Relaxed structures: amorphous Zn53Ga18In18Sn11 oxide

A learned potential made each cell by melting and quenching, and DFT then relaxed it at 0 K.

A cell of the glass, with its volume free (Ga8In8O57Sn5Zn23), relaxed in r2SCAN+rVV10:
101
Lattice="10.8501 0 0 0 10.8501 0 0 0 10.8501" pbc="T T T"
O 7.172 8.894 0.002
Zn 5.346 5.008 0.051
Zn 3.198 2.887 0.308
O 7.251 5.514 0.428
Ga 8.526 4.194 0.648
O 7.596 2.551 0.733
O 10.34 8.075 0.711
O 2.951 8.878 0.665
O 5.071 3.204 0.811
Zn 1.383 7.679 0.837
O 2.763 1.1 0.871
O 10.642 2.425 0.938
Zn 9.089 1.282 1.033
O 4.762 6.582 1.057
Zn 10.278 9.768 1.544
Zn 0.68 4.383 1.879
Zn 9.755 6.726 1.943
In 4.41 0.267 1.967
Zn 1.18 1.455 2.043
Zn 7.22 9.222 1.998
O 9.518 4.764 2.071
O 0.914 6.296 2.19
Zn 6.456 6.303 2.237
O 8.568 10.702 2.234
Ga 6.477 2.792 2.332
Zn 4.054 7.875 2.287
O 8.029 7.455 2.506
O 5.318 9.358 2.569
O 0.749 10.558 2.678
O 1.787 3.129 2.778
O 5.838 1.253 3.133
O 6.423 4.462 3.135
O 8.205 2.42 3.344
O 2.73 8.338 3.592
O 3.286 0.572 3.778
Zn 8.528 4.219 3.788
Zn 1.704 6.745 3.823
O 5.294 6.868 3.829
Ga 2.048 10.02 3.856
Sn 7.999 0.579 4.132
O 7.405 9.508 4.295
Zn 8.359 7.689 4.394
In 4.941 4.974 4.581
In 2.048 3.239 4.773
O 2.814 5.279 4.831
O 8.713 5.765 4.817
In 5.539 8.688 4.793
O 4.216 3.02 5.009
O 9.761 0.557 5.186
Sn 4.716 1.066 5.236
O 10.804 3.747 5.419
O 0.709 6.728 5.509
O 1.483 9.896 5.587
O 6.712 1.096 5.672
Ga 10.224 5.481 5.813
O 9.292 8.278 5.943
O 4.366 9.99 5.851
O 1.587 1.798 6.205
Sn 10.525 9.694 6.327
Ga 2.245 6.165 6.39
O 6.463 7.797 6.502
Sn 10.469 2.032 6.614
O 5.278 5.103 6.653
O 3.503 7.403 6.877
O 8.687 2.737 7.122
O 4.355 1.454 7.215
In 2.823 9.389 7.202
Zn 8.211 7.435 7.336
Zn 7.369 1.297 7.509
O 9.592 5.787 7.529
In 4.849 3.39 7.65
O 10.064 0.215 7.685
O 1.529 5.261 7.8
Sn 5.278 6.832 7.775
O 0.81 8.705 7.783
Zn 2.49 1.797 7.969
In 8.168 4.386 8.287
O 0.534 2.24 8.634
O 7.025 6.161 8.62
O 6.576 2.978 8.743
In 0.119 7.002 8.73
O 2.334 10.795 8.732
O 7.277 10.796 8.84
O 9.098 7.964 9.041
O 4.823 8.559 8.968
O 3.328 3.272 9.083
Zn 0.43 0.189 9.215
O 4.315 5.744 9.305
Ga 2.503 5.053 9.367
Ga 6.001 9.802 9.718
Zn 8.788 9.775 9.654
O 9.509 4.255 9.933
O 1.817 6.775 9.965
Ga 0.169 3.162 10.142
Zn 6.072 1.977 10.33
Zn 7.747 7.124 10.27
Zn 3.829 7.507 10.386
Zn 3.044 10.479 10.455
O 5.114 0.276 10.696
O 10.045 10.816 10.651
O 1.639 4.135 10.826

A cell of the glass, with its volume free (Ga8In8O58Sn5Zn24), relaxed in r2SCAN+rVV10:
103
Lattice="10.8123 0 0 0 10.8123 0 0 0 10.8123" pbc="T T T"
In 7.611 4.265 0.067
O 2.241 9.022 0.264
O 7.209 2.218 0.501
Zn 9.623 7.066 0.606
Zn 5.253 1.882 0.655
Ga 4.141 4.733 0.753
Zn 6.798 10.173 1.005
O 10.015 2.454 1.132
O 5.983 4.977 1.115
O 9.092 5.178 1.148
O 0.633 6.481 1.224
Zn 3.694 9.921 1.231
Zn 6.399 7.344 1.327
Sn 0.288 4.496 1.526
O 10.806 9.802 1.662
Zn 1.355 8.205 1.806
In 0.861 0.992 1.931
O 5.434 9.216 1.868
Ga 8.446 1.881 1.954
O 8.392 7.654 2.09
O 8.066 0.109 2.191
O 4.859 2.18 2.423
O 1.495 3.039 2.446
O 3.496 4.99 2.44
O 2.699 0.226 2.505
Zn 5.881 4.933 3.035
Zn 8.886 5.946 3.045
In 9.181 9.351 3.003
O 5.673 6.846 3.102
O 7.856 2.797 3.428
O 10.489 4.732 3.403
O 2.433 8.219 3.423
Zn 3.678 6.709 3.513
In 3.448 3.152 3.578
Zn 6.069 8.661 3.719
O 10.553 1.455 3.809
Zn 6.041 1.956 3.881
Ga 0.428 3.217 4.196
In 3.156 10.322 4.344
O 5.411 3.845 4.456
O 7.686 9.276 4.635
O 10.549 9.268 4.583
O 8.774 6.306 4.872
Zn 1.214 8.076 4.912
O 4.211 1.274 4.958
O 4.707 9.144 4.957
Ga 10.774 0.184 5.143
O 2.039 3.229 5.068
O 3.618 5.905 5.287
In 8.437 2.622 5.452
O 6.848 1.227 5.627
O 1.681 0.213 5.767
O 10.204 3.631 5.803
O 0.744 6.481 5.844
Ga 10.03 5.481 5.911
Zn 8.1 7.666 6
O 9.291 0.647 6.22
In 5.434 5.074 6.158
Ga 7.635 10.332 6.194
O 6.295 7.075 6.305
O 7.382 4.07 6.545
O 2.679 8.344 6.512
Sn 5.109 1.342 6.736
Sn 4.757 8.273 6.773
Sn 2.435 6.18 6.898
In 2.184 2.54 6.981
O 4.483 3.261 7.074
O 5.829 10.179 7.163
O 8.413 9.054 7.381
Zn 2.181 10.048 7.477
O 9.38 6.058 7.629
O 4.344 6.346 7.734
O 2.044 4.435 7.789
Zn 10.179 0.151 7.915
O 3.348 0.863 7.923
O 0.541 1.871 8.045
Ga 8.19 4.696 8.056
Zn 10.605 7.64 8.381
O 0.586 9.564 8.389
O 6.008 1.558 8.611
O 1.578 6.897 8.667
O 4.331 8.851 8.747
Zn 5.176 3.405 8.878
O 6.568 4.789 9.081
Ga 5.334 10.407 9.114
O 8.914 3.48 9.299
Zn 7.942 8.598 9.261
Zn 5.393 6.47 9.376
O 9.471 0.694 9.648
Zn 7.685 1.271 9.563
Zn 1.99 5.185 9.581
Zn 2.894 7.884 9.736
Sn 10.613 2.359 9.846
Zn 2.941 1.383 9.884
O 6.986 10.192 9.941
O 9.728 8.272 10.005
O 6.812 7.338 10.272
O 3.645 6.049 10.383
Zn 0.336 9.787 10.417
O 4.038 3.177 10.453
O 0.835 3.997 10.483
O 4.429 0.324 10.611
O 1.234 1.05 10.641

A cell of the glass, with its volume free (Ga8In8O58Sn5Zn24), relaxed in r2SCAN+rVV10:
103
Lattice="10.8175 0 0 0 10.8175 0 0 0 10.8175" pbc="T T T"
O 8.217 9.031 0.009
O 5.574 7.114 0.105
O 7.36 1.352 0.323
Zn 0.78 1.996 0.421
O 2.799 7.705 0.439
O 7.05 4.298 0.453
Zn 9.34 4.688 0.624
Ga 6.233 5.786 1.207
O 4.506 2.328 1.267
In 9.64 7.696 1.306
In 4.499 8.614 1.336
In 7.236 10.334 1.31
Zn 6.477 2.604 1.507
O 2.583 10.162 1.471
O 4.532 5.295 1.776
O 1.897 2.207 1.941
Sn 3.163 3.823 1.939
Zn 3.856 0.715 2.189
O 9.543 5.741 2.207
Zn 2.059 6.89 2.334
O 5.492 10.05 2.447
O 0.6 8.125 2.494
O 1.842 5.06 2.828
O 6.619 6.526 2.816
O 8.454 8.682 2.765
Ga 1.34 9.758 2.846
O 10.729 0.113 3.055
O 7.926 0.542 3.104
O 9.63 3.094 3.078
Zn 0.454 2.008 3.213
O 3.716 7.711 3.165
O 6.574 3.182 3.37
In 4.812 5.959 3.86
O 4.324 1.104 4.013
O 3.937 3.885 3.978
Sn 9.686 4.972 4.014
Ga 7.435 7.589 4.114
Sn 9.176 10.071 4.091
Sn 8.121 2.216 4.206
Zn 5.92 10.654 4.257
O 2.239 9.979 4.441
Ga 5.178 2.699 4.796
O 1.314 2.562 4.874
O 8.668 6.464 4.893
In 2.172 4.536 5.046
Zn 3.534 8.386 5.046
O 7.401 9.393 5.002
O 0.345 5.528 5.223
Zn 2.741 1.119 5.266
O 5.941 7.211 5.28
O 10.305 8.955 5.285
O 6.612 1.497 5.435
O 9.283 0.87 5.5
O 8.948 3.603 5.511
O 3.519 6.21 5.56
Ga 1.059 9.611 5.895
Zn 10.175 7.106 6.005
Zn 10.646 2.398 6.086
O 5.761 4.186 6.192
O 4.639 9.611 6.338
O 4.133 1.956 6.436
O 2.021 8.237 6.572
O 1.444 0.414 6.658
Zn 6.494 8.811 6.673
Zn 7.498 3.614 6.846
Zn 5.393 0.604 6.877
In 5.333 6.18 7.047
Ga 8.51 0.463 7.232
O 2.486 4.331 7.21
Zn 2.311 6.438 7.29
Zn 4.259 3.5 7.547
O 9.9 7.165 7.818
Zn 3.425 9.086 7.834
O 6.889 10.492 7.815
O 8.035 2.054 7.983
O 0.079 2.521 7.968
O 6.808 7.456 8.059
O 9.953 10.499 8.091
O 3.955 7.276 8.26
Sn 0.956 0.656 8.575
O 7.931 4.513 8.579
Zn 8.365 6.422 8.636
O 5.023 4.933 8.848
In 1.385 3.941 9.019
O 5.452 2.362 9.132
Zn 9.273 2.943 9.087
O 1.619 6.003 9.119
O 2.305 9.972 9.104
Zn 0.055 7.001 9.419
O 2.17 2.004 9.513
Ga 6.44 3.928 9.513
Zn 6.397 0.666 9.569
Zn 6.538 8.418 9.72
Zn 9.633 9.868 9.888
In 3.654 6.164 10.058
Zn 3.87 2.425 10.238
O 0.214 0.362 10.467
O 10.482 3.477 10.488
O 9.219 6.374 10.467
O 5.549 9.891 10.526
O 0.15 8.533 10.594
O 2.914 4.23 10.722
Ga 1.814 9.301 10.753

A cell of the glass, with its volume free (Ga8In8O57Sn5Zn23), relaxed in r2SCAN+rVV10:
101
Lattice="10.7394 0 0 0 10.7394 0 0 0 10.7394" pbc="T T T"
Sn 6.59 6.867 0.035
O 2.941 3.379 0.083
Zn 5.802 3.814 0.203
Sn 8.976 3.923 0.246
O 5.861 0.088 0.465
In 0.012 0.351 0.555
O 7.551 2.404 0.609
O 7.294 5.063 0.554
O 10.678 2.667 0.702
Zn 3.226 5.468 0.751
Sn 0.262 6.934 0.999
O 1.933 0.52 1.278
O 4.01 9.042 1.497
In 3.306 2.153 1.815
In 8.23 8.953 1.763
O 5.146 3.254 1.94
O 6.597 7.514 1.955
O 8.977 4.092 2.227
O 9.803 10.271 2.232
O 0.903 5.481 2.253
O 9.568 7.427 2.43
O 1.453 8.195 2.382
Ga 2.496 9.863 2.354
Zn 5.573 10.525 2.442
Zn 7.144 3.142 2.543
O 3.762 6.076 2.589
Zn 4.823 7.712 2.745
O 3.931 0.534 2.968
In 0.171 3.587 2.974
O 2.168 3.079 3.215
O 7.238 10.065 3.213
In 8.421 5.922 3.324
Zn 4.802 4.634 3.356
Zn 8.712 0.631 3.64
Zn 10.721 8.995 3.591
In 2.009 6.5 3.733
O 6.663 4.973 3.82
O 10.35 1.798 3.967
O 7.525 2.125 4.105
O 1.697 10.161 4.188
O 4.874 8.927 4.277
O 9.729 4.701 4.525
Zn 6.812 8.948 4.761
In 3.609 0.051 4.978
O 9.601 10.076 5.044
Zn 2.588 3.14 5.105
O 4.38 3.954 5.14
O 7.873 7.27 5.064
Zn 8.843 3.091 5.242
O 0.207 7.623 5.219
Zn 5.999 2.8 5.26
O 1.792 4.975 5.28
Sn 0.344 0.694 5.493
O 2.909 7.41 5.472
O 5.243 1.108 5.64
Zn 6.8 5.621 5.738
Zn 0.037 5.692 5.771
Zn 9.237 8.386 6.028
O 2.152 1.479 6.096
Zn 4.617 8.175 6.144
Zn 3.513 5.487 6.19
O 7.306 3.825 6.387
Ga 1.535 8.282 6.408
O 10.01 2.114 6.595
O 6.375 9.24 6.677
O 5.315 6.407 6.797
O 3.627 9.813 6.902
O 0.9 10 7.006
O 10.086 5.222 7.448
In 5.491 0.255 7.463
Ga 10.271 3.413 7.84
O 1.418 7.382 7.985
Zn 6.876 8.041 8.016
O 8.975 8.168 7.963
Sn 2.34 0.24 8.11
Zn 7.233 3.012 8.109
O 3.438 4.999 8.1
O 6.976 1.113 8.545
O 3.919 1.371 8.492
Ga 5.227 5.54 8.538
O 1.163 3.694 8.661
Zn 1.583 5.594 8.664
Zn 9.067 6.18 8.716
Zn 3.744 3.209 8.773
O 7.073 6.255 8.801
O 5.66 3.737 9.006
O 8.91 3.3 9.09
O 0.995 1.048 9.402
Ga 9.366 9.013 9.534
Zn 1.954 8.217 9.628
O 3.046 9.734 9.595
O 5.722 8.417 9.65
Ga 1.313 2.724 10.193
Ga 7.308 0.891 10.325
O 8.924 10.669 10.262
O 4.834 5.878 10.425
O 9.956 5.68 10.456
O 1.885 6.491 10.548
O 0.191 8.744 10.54
Ga 4.615 9.569 10.552
O 8.287 8.007 10.661

A cell of the glass, with its volume free (Ga8In8O55Sn4Zn23), relaxed in r2SCAN+rVV10:
98
Lattice="10.5526 0 0 0 10.5526 0 0 0 10.5526" pbc="T T T"
O 8.755 3.149 0.054
Zn 6.079 10.11 0.096
O 10.401 0.786 0.256
Ga 4.124 1.614 0.275
O 1.494 4.74 0.26
Ga 7.516 6.625 0.313
O 7.954 10.376 0.283
In 6.286 3.605 0.471
O 2.242 1.448 0.702
Zn 3.221 5.553 0.677
Zn 10.109 4.461 0.778
O 2.266 9.085 1.052
Sn 8.6 1.462 1.157
O 4.078 3.383 1.167
O 5.641 8.334 1.179
O 6.502 5.438 1.349
Zn 1.875 3.187 1.388
O 4.802 0.358 1.475
In 10.23 7.462 1.56
Sn 1.06 0.018 1.697
O 8.196 7.626 1.697
Zn 4.017 9.118 1.851
O 7.098 2.513 2.127
O 3.683 6.223 2.358
O 0.343 3.757 2.563
Ga 6.833 8.453 2.566
O 10.509 9.217 2.721
O 9.512 1.065 2.85
Ga 5.403 5.892 2.776
Zn 6.061 0.981 2.937
O 0.896 6.598 3.068
Zn 3.959 3.138 3.155
O 1.652 1.078 3.293
O 7.279 10.052 3.27
Zn 2.643 7.361 3.525
O 5.375 4.374 3.831
O 6.117 7.246 3.837
O 3.604 9.02 3.829
Ga 9.079 9.882 3.814
Zn 0.138 2.166 3.903
Zn 7.199 3.614 3.891
Ga 1.098 4.887 3.908
O 4.561 1.543 4.076
O 2.586 3.879 4.343
O 8.843 8.016 4.442
O 8.219 5.06 4.643
In 2.929 0.283 4.693
O 7.19 1.913 4.782
Zn 0.042 7.447 4.847
O 3.287 6.62 5.265
O 9.698 0.103 5.375
Sn 7.49 6.858 5.432
O 0.391 5.588 5.494
O 10.287 2.998 5.602
Ga 5.643 1.42 5.74
In 4.224 4.728 5.682
In 4.69 8.205 5.662
O 1.155 8.624 5.899
Ga 9.375 4.658 6.098
O 4.532 10.445 6.076
O 6.659 8.528 6.178
In 8.643 1.669 6.282
O 1.814 0.926 6.372
O 5.862 5.936 6.367
O 5.067 2.937 6.625
Zn 1.496 2.866 6.679
Zn 2.095 7.047 6.768
Sn 0.293 10.086 6.972
O 8.653 6.178 7.063
O 6.897 0.881 7.224
O 2.78 4.355 7.285
O 8.313 3.538 7.43
O 3.625 8.199 7.548
Zn 7.198 9.524 7.717
O 9.202 8.984 7.912
O 9.802 0.981 8.041
Zn 6.902 5.381 7.958
In 3.731 10.319 7.983
Zn 6.497 2.421 8.305
Zn 4.085 3.354 8.298
O 0.989 6.669 8.316
O 0.834 3.1 8.59
Zn 9.612 7.116 8.61
O 1.65 10.011 8.64
Zn 9.51 2.84 8.827
Zn 1.576 4.902 8.826
O 5.51 9.552 8.912
O 3.493 1.62 9.004
O 5.779 4.175 9.04
Zn 5.03 7.607 9.037
O 6.87 6.962 9.206
Zn 1.379 1.382 9.388
Zn 9.434 9.946 9.635
In 1.911 8.129 9.651
O 3.493 6.805 9.864
O 5.971 1.744 10.123
O 10.479 8.368 10.291
O 9.273 5.976 10.516

A cell of the glass, with its volume free (Ga8In8O58Sn5Zn24), relaxed in r2SCAN+rVV10:
103
Lattice="10.8158 0 0 0 10.8158 0 0 0 10.8158" pbc="T T T"
Zn 4.225 2.529 0.035
Zn 4.476 9.025 0.108
Ga 1.518 4.701 0.19
Zn 9.359 5.576 0.178
In 9.498 9.415 0.333
O 8.499 0.518 0.406
O 6.143 9.835 0.44
Sn 9.767 2.115 0.582
O 5.307 4.185 0.581
O 2.396 6.256 0.632
O 8.67 3.8 1.147
In 1.686 10.676 1.127
O 2.883 9.053 1.208
O 0.662 3.381 1.318
In 4.373 5.887 1.281
O 3.269 1.408 1.419
O 5.984 1.763 1.41
O 8.043 8.177 1.389
O 9.941 6.043 1.988
In 6.741 3.743 2.057
O 10.765 9.494 2.059
O 3.118 4.389 2.368
Zn 6.799 9.394 2.396
Ga 4.709 1.176 2.679
O 9.576 1.859 2.659
Sn 2.145 2.651 2.748
Zn 8.132 6.689 2.741
O 1.194 0.858 2.938
In 10.074 4.102 2.912
O 6.453 5.712 2.85
Zn 10.745 7.631 2.866
Zn 2.757 8.303 2.976
O 4.057 6.888 3.094
Ga 10.124 0.112 3.192
O 8.336 10.315 3.422
O 5.645 10.682 3.486
Zn 7.414 1.085 3.677
Ga 2.485 5.418 3.801
O 6.783 2.788 3.869
O 1.491 7.003 3.851
O 3.72 2.085 3.951
O 1.128 3.895 4.03
O 9.328 7.396 4.25
O 6.425 8.32 4.262
O 3.049 9.605 4.395
O 9.099 4.666 4.628
Sn 5.34 6.641 4.627
Zn 1.692 0.075 4.733
Zn 8.278 8.875 4.871
O 10.633 10.293 4.864
Zn 5.011 9.698 5.126
Zn 7.533 3.831 5.314
O 3.611 5.353 5.311
Ga 9.818 6.132 5.578
O 6.533 5.561 5.81
Zn 2.55 8.484 5.834
O 1.566 1.538 5.877
Zn 3.446 1.81 5.863
Zn 0.49 3.126 5.982
O 4.42 7.846 6.155
Ga 9.899 0.225 6.369
O 0.372 5.127 6.361
O 8.315 9.991 6.411
O 9.495 2.019 6.508
O 4.487 0.173 6.633
Zn 2.057 6.021 6.595
Zn 5.188 4.375 6.724
O 6.67 2.773 6.76
O 9.258 7.201 7.02
O 1.332 7.814 6.994
O 3.996 2.986 7.333
Zn 5.474 1.58 7.733
O 8.694 4.48 7.657
In 7.567 6.28 7.816
O 0.027 10.564 7.863
O 1.107 3.112 8
Ga 7.563 9.568 8.025
Sn 8.219 2.558 8.051
O 6.408 8.145 8.209
In 10.592 8.481 8.182
Zn 10.546 4.56 8.281
O 5.688 5.387 8.327
O 2.917 5.682 8.269
Zn 3.899 10.353 8.321
Ga 2.752 3.839 8.407
In 4.493 7.135 8.373
O 7.193 0.502 8.512
Zn 0.475 1.404 8.76
O 3.403 8.801 9.213
O 8.693 8.853 9.305
O 9.717 2.51 9.413
O 4.693 0.996 9.569
O 6.958 2.732 9.675
Zn 6.464 4.606 9.922
O 0.144 5.341 9.96
O 7.818 6.031 9.987
O 2.748 3.554 10.214
O 0.4 8.656 10.166
Sn 6.611 0.834 10.49
Zn 2.007 7.795 10.47
Zn 7.036 7.769 10.516
O 5.13 7.184 10.638
O 0.42 0.833 10.718
